Relaxed point defects in TiO2 (Pbca)

Each is one defect in a periodic cell, named by the atoms that it adds and removes. Nearby atoms may have rearranged, and its site needn't be the most stable one. Unless it was free, the lattice is the bulk crystal's, which may come from another functional.

Ga in place of one Ti atom (GaO64Ti31, charge -1), loosely relaxed in r2SCAN:
96
Lattice="0 9.1892 -5.4542 0 -9.1892 -5.4542 -10.2685 0 -5.4542" pbc="T T T"
O -8.631 0.087 -14.465
Ti -8.414 -1.162 -13.132
Ti -9.564 3.395 -13.12
O -10.091 -2.113 -13.039
O -7.883 2.475 -13.03
O -6.759 -0.09 -12.824
O -8.638 -4.69 -11.718
O -9.328 -0.091 -11.728
O -4.19 -0.091 -11.728
O -8.644 4.499 -11.72
O -7.518 -2.113 -11.511
O -5.318 2.474 -11.515
Ti -5.845 -1.184 -11.446
Ti -6.996 3.413 -11.441
Ti -8.392 -3.397 -10.369
Ti -3.272 -3.405 -10.385
Ti -9.558 1.184 -10.374
Ti -4.43 1.188 -10.389
Ti -8.415 5.771 -10.37
Ga -9.577 -7.974 -10.338
O -7.865 -7.066 -10.299
O -10.085 -2.478 -10.313
O -4.953 -2.469 -10.307
O -7.881 2.121 -10.309
O -2.757 2.124 -10.304
O -10.085 6.707 -10.31
O -6.748 -4.493 -10.099
O -6.076 0.095 -10.097
O -0.961 0.091 -10.092
O -6.752 4.685 -10.094
O -9.323 -4.501 -8.999
O -4.188 -4.499 -9.001
O -8.633 0.097 -9.006
O -3.511 0.094 -8.997
O -9.328 4.687 -8.99
O -4.185 4.686 -8.998
O -5.315 -7.067 -8.791
O -7.518 -2.478 -8.782
O -2.382 -2.474 -8.791
O -5.316 2.118 -8.789
O -0.181 2.127 -8.781
O -7.518 6.704 -8.781
Ti -6.996 -8 -8.725
Ti -5.864 -3.395 -8.716
Ti -0.697 -3.416 -8.711
Ti -6.995 1.176 -8.712
Ti -1.862 1.178 -8.719
Ti -5.844 5.77 -8.703
Ti -4.426 -5.766 -7.664
Ti -3.268 -1.191 -7.655
Ti -4.435 3.409 -7.652
Ti -3.267 7.998 -7.656
O -2.749 -6.714 -7.58
O -10.091 -2.125 -7.584
O -4.947 -2.119 -7.577
Ti -8.445 -1.136 -7.587
O -7.887 2.47 -7.577
O -2.748 2.474 -7.58
Ti -9.566 3.394 -7.619
O -4.951 7.071 -7.58
O -6.078 -4.688 -7.37
O -0.953 -4.684 -7.369
O -6.748 -0.087 -7.362
O -1.629 -0.093 -7.362
O -6.072 4.495 -7.371
O -0.943 4.501 -7.367
O -3.516 -4.687 -6.275
O -9.334 -0.103 -6.289
O -4.184 -0.096 -6.272
O -3.511 4.499 -6.27
O -0.19 -6.709 -6.077
O -7.511 -2.123 -6.05
O -2.381 -2.123 -6.059
O -5.313 2.472 -6.059
O -0.178 2.478 -6.055
O -2.391 7.07 -6.061
Ti -1.84 -5.798 -5.982
Ti -5.837 -1.195 -5.981
Ti -0.702 -1.187 -5.985
Ti -7.02 3.374 -5.955
Ti -1.857 3.409 -5.991
Ti -0.703 8.034 -5.963
Ti -3.27 -3.423 -4.934
O -4.948 -2.48 -4.854
Ti -4.424 1.182 -4.933
O -2.744 2.116 -4.855
O -1.623 -4.501 -4.643
O -6.062 0.086 -4.638
O -0.94 0.09 -4.638
O -1.625 4.689 -4.644
O -3.507 0.094 -3.546
Ti -0.699 -3.408 -3.255
O -2.381 -2.475 -3.333
Ti -1.859 1.187 -3.257
O -0.179 2.116 -3.338
O -1.63 -0.095 -1.918

Ga in place of one Ti atom (GaO64Ti31, charge +1), loosely relaxed in r2SCAN:
96
Lattice="0 9.1892 -5.4542 0 -9.1892 -5.4542 -10.2685 0 -5.4542" pbc="T T T"
O -9.036 0.537 -14.214
O -10.034 1.665 -14.001
O -10.099 -2.116 -13.024
O -7.784 2.543 -12.985
Ti -9.463 3.459 -12.951
Ti -8.406 -1.226 -12.909
O -6.842 -0.1 -12.915
O -4.206 -0.08 -11.75
O -8.623 -4.682 -11.747
O -9.349 -0.11 -11.661
O -8.621 4.531 -11.713
O -7.539 -2.114 -11.515
Ti -5.805 -1.158 -11.459
O -5.291 2.496 -11.511
Ti -6.94 3.427 -11.396
Ga -9.525 -7.959 -10.576
Ti -3.273 -3.412 -10.414
Ti -4.431 1.218 -10.398
O -7.838 -7.086 -10.33
Ti -8.435 -3.491 -10.312
O -10.097 -2.51 -10.301
O -4.969 -2.462 -10.335
Ti -9.555 1.195 -10.31
O -7.88 2.143 -10.295
O -2.746 2.118 -10.31
Ti -8.406 5.858 -10.312
O -10.089 6.743 -10.296
O -0.949 0.152 -10.175
O -6.751 -4.518 -10.102
O -6.081 0.113 -10.127
O -6.764 4.727 -10.065
O -9.343 -4.587 -9.022
O -4.191 -4.494 -9.033
O -8.624 0.089 -9.013
O -3.494 0.064 -9.01
O -9.335 4.7 -9.006
O -4.207 4.692 -9.007
Ti -6.959 -7.883 -8.75
O -5.318 -7.041 -8.795
O -7.534 -2.508 -8.806
O -2.404 -2.484 -8.801
Ti -1.911 1.024 -8.766
O -5.299 2.106 -8.798
O -7.553 6.792 -8.812
Ti -5.863 -3.403 -8.736
Ti -0.716 -3.405 -8.715
Ti -6.985 1.174 -8.706
Ti -5.85 5.782 -8.699
Ti -4.403 -5.716 -7.663
Ti -4.382 3.384 -7.666
Ti -3.272 8.006 -7.677
O -2.754 -6.705 -7.589
O -10.1 -2.161 -7.589
O -4.96 -2.124 -7.588
Ti -3.281 -1.264 -7.615
Ti -8.429 -1.187 -7.637
O -7.894 2.46 -7.574
O -2.694 2.455 -7.636
Ti -9.561 3.434 -7.64
O -4.958 7.085 -7.59
O -6.051 -4.657 -7.357
O -0.958 -4.675 -7.383
O -6.748 -0.108 -7.384
O -1.634 -0.139 -7.358
O -0.926 4.429 -7.409
O -6.064 4.498 -7.378
O -3.513 -4.673 -6.288
O -9.313 -0.153 -6.327
O -4.203 -0.104 -6.272
O -3.496 4.486 -6.301
O -0.187 -6.656 -6.058
O -7.516 -2.134 -6.079
O -2.405 -2.135 -6.058
O -5.291 2.47 -6.087
O -2.398 7.075 -6.075
Ti -1.866 -5.787 -6.001
Ti -5.857 -1.184 -5.976
O -0.153 2.496 -6.026
Ti -6.978 3.397 -6.016
Ti -1.851 3.391 -6.002
Ti -0.713 8.006 -6.01
Ti -0.726 -1.19 -5.949
Ti -3.297 -3.422 -4.905
O -4.957 -2.468 -4.852
Ti -4.426 1.171 -4.949
O -2.755 2.111 -4.874
O -1.622 4.702 -4.676
O -1.645 -4.517 -4.64
O -6.13 0.101 -4.643
O -0.962 0.097 -4.627
O -3.533 0.101 -3.555
Ti -0.722 -3.439 -3.272
O -2.386 -2.484 -3.341
Ti -1.877 1.194 -3.265
O -0.185 2.112 -3.319
O -1.637 -0.101 -1.939

V in place of one Ti atom (O64Ti31V, charge -1, atomic moments summing to 1.9 μB), loosely relaxed in r2SCAN:
96
Lattice="0 9.1892 -5.4542 0 -9.1892 -5.4542 -10.2685 0 -5.4542" pbc="T T T"
O -8.619 0.06 -14.447
Ti -8.407 -1.167 -13.096
Ti -9.565 3.401 -13.101
O -10.087 -2.121 -13.029
O -7.883 2.477 -13.042
O -6.747 -0.091 -12.818
O -8.638 -4.679 -11.723
O -9.326 -0.093 -11.724
O -4.186 -0.092 -11.723
O -8.643 4.496 -11.723
O -7.507 -2.12 -11.502
O -5.318 2.474 -11.517
Ti -5.839 -1.187 -11.441
Ti -6.997 3.415 -11.449
Ti -8.403 -3.4 -10.357
Ti -3.268 -3.411 -10.38
Ti -9.555 1.179 -10.356
Ti -4.429 1.191 -10.385
V -9.542 -7.997 -10.334
O -7.871 -7.067 -10.324
O -10.083 -2.473 -10.307
O -4.951 -2.475 -10.302
O -7.882 2.117 -10.315
O -2.763 2.129 -10.301
Ti -8.415 5.767 -10.349
O -10.08 6.712 -10.306
O -6.751 -4.501 -10.088
O -6.075 0.094 -10.092
O -0.974 0.09 -10.097
O -6.75 4.679 -10.095
O -9.327 -4.497 -8.997
O -4.188 -4.5 -9.001
O -8.639 0.097 -9.006
O -3.514 0.095 -8.997
O -9.333 4.686 -8.995
O -4.182 4.685 -8.998
O -5.319 -7.071 -8.79
O -7.516 -2.476 -8.779
O -2.385 -2.474 -8.786
O -5.318 2.118 -8.788
O -0.176 2.119 -8.792
O -7.509 6.694 -8.781
Ti -7.01 -8.012 -8.729
Ti -5.854 -3.394 -8.713
Ti -0.699 -3.412 -8.715
Ti -6.999 1.179 -8.714
Ti -1.848 1.18 -8.743
Ti -5.84 5.782 -8.714
Ti -4.43 -5.777 -7.664
Ti -3.267 -1.18 -7.654
Ti -4.422 3.405 -7.659
Ti -3.266 8.003 -7.651
O -2.757 -6.712 -7.584
O -10.091 -2.123 -7.579
O -4.949 -2.116 -7.574
Ti -8.434 -1.16 -7.591
O -7.887 2.48 -7.59
O -2.747 2.476 -7.58
Ti -9.571 3.393 -7.601
O -4.948 7.067 -7.572
O -6.079 -4.687 -7.369
O -0.961 -4.675 -7.371
O -6.754 -0.089 -7.362
O -1.626 -0.091 -7.366
O -6.075 4.493 -7.37
O -0.946 4.501 -7.369
O -3.529 -4.681 -6.276
O -9.327 -0.099 -6.275
O -4.186 -0.095 -6.268
O -3.513 4.502 -6.272
O -0.214 -6.694 -6.095
O -7.509 -2.128 -6.052
O -2.383 -2.117 -6.058
O -5.309 2.476 -6.059
O -0.185 2.475 -6.066
O -2.382 7.074 -6.055
Ti -1.844 -5.795 -6.001
Ti -5.842 -1.195 -5.985
Ti -0.707 -1.184 -5.996
Ti -6.995 3.409 -5.979
Ti -1.858 3.404 -5.995
Ti -0.7 8.029 -5.973
Ti -3.268 -3.429 -4.936
Ti -4.43 1.184 -4.927
O -2.749 2.118 -4.854
O -4.953 -2.479 -4.846
O -1.625 -4.493 -4.645
O -6.071 0.091 -4.642
O -0.947 0.091 -4.641
O -1.624 4.688 -4.646
O -3.512 0.092 -3.543
Ti -0.707 -3.408 -3.262
O -2.383 -2.473 -3.329
Ti -1.858 1.187 -3.267
O -0.188 2.123 -3.348
O -1.627 -0.092 -1.919

V in place of one Ti atom (O128Ti63V, charge +1), loosely relaxed in r2SCAN:
192
Lattice="10.2685 -9.1892 0 10.2685 9.1892 0 0 -9.1892 10.9085" pbc="T T T"
V 10.975 -7.994 0.449
Ti 6.991 -3.389 0.542
Ti 12.118 -3.409 0.525
Ti 5.836 1.193 0.53
Ti 10.979 1.187 0.521
Ti 16.117 1.182 0.526
Ti 6.98 5.761 0.543
Ti 12.127 5.778 0.523
O 7.541 -7.076 0.598
O 12.553 -7.1 0.578
O 5.312 -2.468 0.604
O 10.447 -2.471 0.606
O 15.577 -2.483 0.6
O 7.516 2.124 0.6
O 12.659 2.12 0.601
O 10.448 6.725 0.608
O 9.396 -9.065 0.813
O 8.644 -4.496 0.819
O 13.764 -4.519 0.819
O 4.173 0.109 0.803
O 9.326 0.099 0.814
O 14.47 0.094 0.816
O 8.641 4.687 0.816
O 13.776 4.694 0.814
O 11.864 -9.081 1.894
O 6.073 -4.495 1.911
O 11.204 -4.494 1.909
O 16.339 -4.505 1.909
O 6.753 0.099 1.908
O 11.898 0.098 1.906
O 17.058 0.094 1.894
O 11.207 4.69 1.904
O 10.113 -7.08 2.098
O 2.744 -2.469 2.116
O 7.881 -2.471 2.122
O 13.013 -2.476 2.115
O 18.149 -2.48 2.123
O 4.936 2.122 2.116
O 10.088 2.12 2.118
O 15.234 2.117 2.122
Ti 8.424 -7.99 2.213
Ti 13.521 -8.017 2.199
Ti 4.421 -3.405 2.204
Ti 9.565 -3.4 2.211
Ti 14.688 -3.407 2.203
Ti 8.407 1.187 2.195
Ti 13.548 1.188 2.197
Ti 9.558 5.773 2.204
Ti 10.972 -5.792 3.233
Ti 1.838 -1.178 3.23
Ti 12.131 -1.18 3.248
Ti 17.269 -1.181 3.248
Ti 10.978 3.407 3.247
O 10.446 -11.313 3.335
O 7.53 -6.709 3.328
O 12.656 -6.706 3.317
Ti 5.844 -5.776 3.253
Ti 16.104 -5.792 3.251
O 5.311 -2.114 3.33
O 10.451 -2.116 3.337
O 15.586 -2.118 3.322
Ti 6.991 -1.178 3.253
O 7.516 2.473 3.33
O 12.658 2.477 3.328
O 8.651 -9.283 3.543
O 4.195 -4.687 3.543
O 9.329 -4.689 3.542
O 14.463 -4.687 3.545
O 3.495 -0.089 3.53
O 8.64 -0.091 3.54
O 13.779 -0.094 3.539
O 9.328 4.496 3.543
O 6.079 -9.281 4.627
O 11.21 -9.287 4.635
O 1.628 -4.687 4.63
O 6.768 -4.686 4.64
O 11.89 -4.692 4.628
O 17.03 -4.691 4.634
O 6.069 -0.091 4.633
O 11.212 -0.092 4.636
O 4.957 -6.711 4.846
O 10.088 -6.719 4.835
O 15.219 -6.714 4.848
O 2.743 -2.115 4.835
O 13.021 -2.12 4.842
O 18.153 -2.118 4.846
Ti 9.562 -10.376 4.934
Ti 3.277 -5.778 4.923
Ti 8.418 -5.772 4.934
Ti 13.541 -5.778 4.924
Ti 18.676 -5.782 4.925
O 7.881 -2.114 4.851
Ti 4.421 -1.183 4.922
Ti 9.559 -1.179 4.927
Ti 14.7 -1.187 4.919
O 10.089 2.476 4.851
Ti 5.849 -8.002 5.97
Ti 10.977 -8.003 5.972
Ti 16.109 -8.002 5.975
Ti 1.863 -3.396 5.957
Ti 7 -3.406 5.982
Ti 12.122 -3.417 5.955
Ti 17.268 -3.41 5.969
Ti 10.977 1.184 5.975
O 10.446 -11.669 6.067
O 2.389 -7.07 6.056
O 7.525 -7.067 6.056
O 12.654 -7.071 6.052
O 17.788 -7.071 6.059
O 5.314 -2.47 6.054
O 10.453 -2.464 6.065
O 15.59 -2.477 6.052
O 9.329 -9.094 6.271
O 14.459 -9.094 6.265
O 3.506 -4.494 6.265
O 8.65 -4.49 6.278
O 13.772 -4.499 6.268
O 18.912 -4.504 6.273
O 9.327 0.1 6.27
O 14.467 0.094 6.262
O 11.218 -13.694 7.354
O 6.763 -9.093 7.359
O 11.891 -9.094 7.363
O 17.03 -9.095 7.364
O 6.073 -4.494 7.364
O 11.213 -4.485 7.366
O 16.349 -4.504 7.362
O 11.893 0.096 7.369
O 7.883 -11.67 7.583
O 13.017 -11.659 7.567
Ti 3.284 -8.004 7.638
O 4.96 -7.066 7.571
O 10.089 -7.062 7.568
O 15.221 -7.073 7.574
Ti 4.426 -3.393 7.637
Ti 14.719 -3.422 7.646
O 7.887 -2.468 7.585
O 13.027 -2.472 7.561
O 10.089 2.114 7.592
Ti 9.552 -12.597 7.658
Ti 8.414 -8.004 7.651
Ti 13.536 -8.008 7.652
Ti 18.677 -8.002 7.654
Ti 9.567 -3.395 7.66
Ti 11.003 -14.958 8.667
Ti 6.989 -10.367 8.706
Ti 12.123 -10.373 8.704
Ti 5.852 -5.78 8.699
Ti 10.979 -5.778 8.7
Ti 16.107 -5.796 8.7
Ti 6.987 -1.176 8.704
Ti 12.175 -1.22 8.665
O 5.313 -11.31 8.782
O 10.446 -11.316 8.788
O 15.584 -11.305 8.781
O 2.403 -6.711 8.776
O 7.524 -6.708 8.78
O 12.657 -6.711 8.782
O 17.79 -6.713 8.784
O 10.458 -2.077 8.814
O 9.354 -13.907 9.006
O 3.511 -9.289 8.985
O 8.641 -9.283 8.996
O 13.773 -9.286 8.996
O 4.189 -4.678 8.998
O 9.335 -4.675 9
O 14.47 -4.691 8.994
O 8.648 -0.085 9.01
O 6.769 -13.882 10.099
O 11.882 -13.891 10.094
O 6.069 -9.281 10.094
O 11.208 -9.285 10.088
O 16.343 -9.284 10.09
O 0.987 -9.191 10.129
O 6.761 -4.685 10.089
O 11.9 -4.686 10.087
Ti 13.559 -14.938 10.341
O 7.877 -11.307 10.304
O 13.014 -11.316 10.298
O 4.944 -6.712 10.299
O 10.09 -6.712 10.297
O 15.228 -6.713 10.304
O 7.887 -2.11 10.32
O 13.005 -2.106 10.3
O 10.119 -15.961 10.365
Ti 8.375 -14.941 10.387
Ti 4.425 -10.37 10.38
Ti 9.557 -10.37 10.383
Ti 14.691 -10.375 10.381
Ti 8.414 -5.78 10.377
Ti 13.546 -5.779 10.381
Ti 9.531 -1.209 10.385

V in place of one Ti atom (O128Ti63V, atomic moments summing to 1 μB), loosely relaxed in r2SCAN:
192
Lattice="10.2685 -9.1892 0 10.2685 9.1892 0 0 -9.1892 10.9085" pbc="T T T"
V 11.003 -8.043 0.511
Ti 6.996 -3.416 0.521
Ti 12.131 -3.407 0.525
Ti 5.844 1.187 0.524
Ti 10.978 1.188 0.524
Ti 16.114 1.187 0.528
Ti 6.989 5.77 0.535
Ti 12.126 5.779 0.527
O 7.518 -7.066 0.611
O 12.629 -7.068 0.604
O 5.315 -2.475 0.604
O 10.452 -2.473 0.605
O 15.584 -2.476 0.606
O 7.522 2.121 0.603
O 12.657 2.121 0.604
O 10.449 6.716 0.605
O 8.645 -4.5 0.819
O 13.776 -4.504 0.824
O 4.193 0.097 0.813
O 9.328 0.097 0.815
O 14.463 0.094 0.818
O 19.575 0.087 0.806
O 8.643 4.688 0.818
O 13.777 4.689 0.816
O 11.897 -9.094 1.9
O 6.077 -4.501 1.91
O 11.211 -4.499 1.906
O 16.344 -4.501 1.913
O 6.76 0.096 1.91
O 11.895 0.097 1.911
O 17.031 0.094 1.909
O 11.21 4.689 1.909
O 10.115 -7.09 2.093
O 2.75 -2.476 2.12
O 7.883 -2.475 2.124
O 13.019 -2.472 2.125
O 18.152 -2.475 2.122
O 4.952 2.121 2.12
O 10.089 2.121 2.122
O 15.225 2.118 2.124
Ti 8.424 -8.005 2.186
Ti 13.541 -8.004 2.197
Ti 4.429 -3.41 2.203
Ti 9.562 -3.408 2.201
Ti 14.695 -3.405 2.207
Ti 8.41 1.185 2.2
Ti 13.545 1.185 2.201
Ti 9.561 5.781 2.204
Ti 10.976 -5.793 3.233
Ti 1.86 -1.182 3.245
O 10.45 -11.309 3.331
O 7.53 -6.712 3.328
O 12.659 -6.712 3.329
Ti 5.85 -5.783 3.251
Ti 16.111 -5.783 3.255
O 5.314 -2.119 3.332
O 10.451 -2.119 3.334
O 15.586 -2.117 3.333
Ti 6.994 -1.185 3.252
Ti 12.13 -1.182 3.254
Ti 17.268 -1.179 3.252
O 7.521 2.475 3.331
O 12.657 2.476 3.332
Ti 10.978 3.408 3.252
O 8.645 -9.284 3.541
O 4.197 -4.69 3.544
O 9.333 -4.696 3.538
O 14.464 -4.687 3.547
O 3.505 -0.093 3.54
O 8.643 -0.094 3.543
O 13.779 -0.093 3.545
O 9.33 4.5 3.545
O 6.077 -9.282 4.638
O 11.212 -9.283 4.635
O 1.628 -4.69 4.638
O 6.767 -4.689 4.638
O 11.893 -4.691 4.631
O 17.032 -4.689 4.638
O 6.075 -0.095 4.637
O 11.213 -0.093 4.64
O 4.958 -6.714 4.85
O 10.09 -6.72 4.837
O 15.222 -6.714 4.849
O 2.746 -2.119 4.849
O 18.155 -2.119 4.849
O 10.09 2.474 4.849
Ti 9.563 -10.373 4.927
Ti 3.278 -5.778 4.928
Ti 8.415 -5.778 4.928
Ti 13.543 -5.779 4.927
Ti 18.679 -5.78 4.929
O 7.884 -2.119 4.85
O 13.018 -2.119 4.85
Ti 4.424 -1.189 4.929
Ti 9.562 -1.183 4.929
Ti 14.699 -1.186 4.93
Ti 5.844 -8.002 5.98
Ti 10.978 -8.003 5.975
Ti 16.111 -8.004 5.978
Ti 1.856 -3.413 5.985
Ti 6.998 -3.411 5.981
Ti 12.124 -3.415 5.966
Ti 17.27 -3.409 5.979
Ti 10.977 1.187 5.982
O 10.451 -11.663 6.058
O 2.39 -7.073 6.061
O 7.523 -7.069 6.057
O 12.656 -7.069 6.057
O 17.791 -7.071 6.06
O 5.318 -2.475 6.059
O 10.453 -2.469 6.063
O 15.588 -2.477 6.058
O 9.33 -9.093 6.27
O 14.462 -9.094 6.27
O 3.509 -4.501 6.272
O 8.649 -4.496 6.273
O 13.773 -4.498 6.27
O 18.913 -4.503 6.272
O 9.328 0.095 6.27
O 14.463 0.093 6.273
O 11.208 -13.689 7.369
O 6.763 -9.094 7.364
O 11.896 -9.092 7.364
O 17.03 -9.095 7.364
O 6.078 -4.5 7.365
O 11.213 -4.492 7.365
O 16.347 -4.501 7.364
O 11.889 0.096 7.379
O 7.885 -11.666 7.577
O 13.019 -11.663 7.577
O 4.955 -7.07 7.578
O 10.089 -7.064 7.572
O 15.226 -7.07 7.578
O 7.887 -2.474 7.58
O 13.02 -2.469 7.574
O 10.091 2.116 7.578
Ti 9.568 -12.602 7.658
Ti 3.276 -8.003 7.657
Ti 8.411 -8.003 7.654
Ti 13.545 -8.002 7.655
Ti 18.681 -8.003 7.656
Ti 4.428 -3.409 7.657
Ti 9.568 -3.398 7.66
Ti 14.708 -3.416 7.654
Ti 10.978 -14.981 8.726
Ti 6.998 -10.376 8.705
Ti 12.131 -10.372 8.706
Ti 5.841 -5.779 8.707
Ti 10.978 -5.777 8.703
Ti 16.117 -5.782 8.713
Ti 6.994 -1.181 8.704
Ti 12.153 -1.209 8.69
O 5.315 -11.308 8.783
O 10.452 -11.308 8.788
O 15.586 -11.307 8.786
O 2.393 -6.714 8.788
O 7.523 -6.71 8.785
O 12.655 -6.711 8.784
O 17.792 -6.718 8.788
O 10.46 -2.098 8.797
O 9.325 -13.879 9
O 3.508 -9.287 9
O 8.644 -9.283 8.997
O 13.78 -9.282 8.998
O 4.193 -4.689 8.999
O 9.331 -4.68 8.999
O 14.464 -4.688 8.997
O 8.649 -0.097 8.997
O 6.761 -13.88 10.092
O 11.902 -13.87 10.09
O 6.076 -9.284 10.091
O 11.211 -9.281 10.091
O 16.348 -9.283 10.091
O 0.95 -9.24 10.134
O 6.761 -4.688 10.093
O 11.897 -4.685 10.09
O 10.096 -15.901 10.306
O 7.883 -11.307 10.303
O 13.019 -11.305 10.304
O 4.951 -6.715 10.305
O 10.09 -6.711 10.3
O 15.222 -6.714 10.304
O 7.881 -2.12 10.309
O 13.01 -2.11 10.304
Ti 8.433 -14.981 10.388
Ti 13.542 -14.971 10.39
Ti 4.432 -10.376 10.387
Ti 9.562 -10.374 10.383
Ti 14.698 -10.373 10.384
Ti 8.411 -5.777 10.381
Ti 13.544 -5.777 10.382
Ti 9.532 -1.189 10.399

Y in place of one Ti atom (O64Ti31Y, charge +1), loosely relaxed in r2SCAN:
96
Lattice="0 9.1892 -5.4542 0 -9.1892 -5.4542 -10.2685 0 -5.4542" pbc="T T T"
O -8.948 0.536 -14.111
O -9.982 1.609 -13.942
O -10.097 -2.083 -13.044
Ti -8.402 -1.21 -12.905
O -6.792 -0.133 -12.856
O -7.779 2.501 -12.884
Ti -9.459 3.447 -12.937
O -8.629 -4.7 -11.756
O -4.214 -0.077 -11.737
O -8.622 4.531 -11.713
O -9.344 -0.117 -11.635
O -7.546 -2.118 -11.509
O -5.302 2.502 -11.492
Ti -5.816 -1.163 -11.427
Ti -6.944 3.428 -11.353
Y -9.295 -7.854 -10.703
Ti -3.273 -3.415 -10.438
Ti -4.453 1.206 -10.383
Ti -8.445 -3.511 -10.335
O -10.104 -2.533 -10.33
O -4.942 -2.444 -10.317
Ti -9.563 1.196 -10.298
O -2.771 2.119 -10.308
Ti -8.397 5.875 -10.328
O -10.089 6.738 -10.323
O -6.702 -4.417 -10.178
O -0.995 0.08 -10.169
O -7.896 2.184 -10.199
O -7.505 -6.874 -10.112
O -6.098 0.108 -10.095
O -6.762 4.753 -10.067
O -9.339 -4.646 -9.052
O -4.196 -4.498 -9.046
O -8.627 0.065 -9.022
O -3.514 0.072 -8.995
O -9.334 4.725 -9.023
O -4.21 4.697 -9.027
O -7.535 -2.55 -8.828
O -2.418 -2.463 -8.825
Ti -1.905 0.997 -8.781
O -5.338 2.107 -8.783
O -7.552 6.815 -8.819
O -5.204 -7.085 -8.746
Ti -5.839 -3.41 -8.741
Ti -0.73 -3.353 -8.739
Ti -7.016 1.174 -8.661
Ti -5.846 5.811 -8.704
Ti -6.852 -7.861 -8.62
Ti -4.417 -5.69 -7.658
O -10.113 -2.253 -7.651
Ti -8.442 -1.291 -7.721
O -2.69 2.446 -7.65
Ti -4.35 3.372 -7.695
Ti -9.625 3.499 -7.678
Ti -3.284 8 -7.677
O -2.772 -6.688 -7.606
O -4.97 -2.126 -7.581
Ti -3.298 -1.265 -7.612
O -4.957 7.071 -7.572
O -6.08 -4.674 -7.381
O -0.993 -4.598 -7.424
O -6.782 -0.131 -7.374
O -1.645 -0.136 -7.352
O -8 2.344 -7.381
O -0.924 4.389 -7.428
O -6.064 4.49 -7.417
O -9.37 -0.334 -6.431
O -3.563 -4.623 -6.309
O -4.226 -0.109 -6.273
O -3.498 4.476 -6.32
O -0.34 -6.555 -6.193
O -7.517 -2.155 -6.104
O -2.412 -2.123 -6.065
O -5.244 2.479 -6.105
O -2.423 7.041 -6.116
Ti -1.967 -5.761 -6.021
Ti -5.879 -1.164 -5.965
O -0.15 2.493 -6.016
Ti -1.849 3.389 -6.004
Ti -6.908 3.455 -6.034
Ti -0.735 7.985 -6.013
Ti -0.725 -1.188 -5.949
Ti -4.418 1.178 -4.957
Ti -3.309 -3.39 -4.898
O -2.748 2.099 -4.887
O -4.967 -2.444 -4.839
O -1.679 -4.511 -4.663
O -1.624 4.709 -4.696
O -6.157 0.11 -4.629
O -0.959 0.092 -4.616
O -3.523 0.083 -3.57
O -2.393 -2.488 -3.351
Ti -0.737 -3.478 -3.298
Ti -1.89 1.188 -3.261
O -0.198 2.123 -3.333
O -1.65 -0.101 -1.936
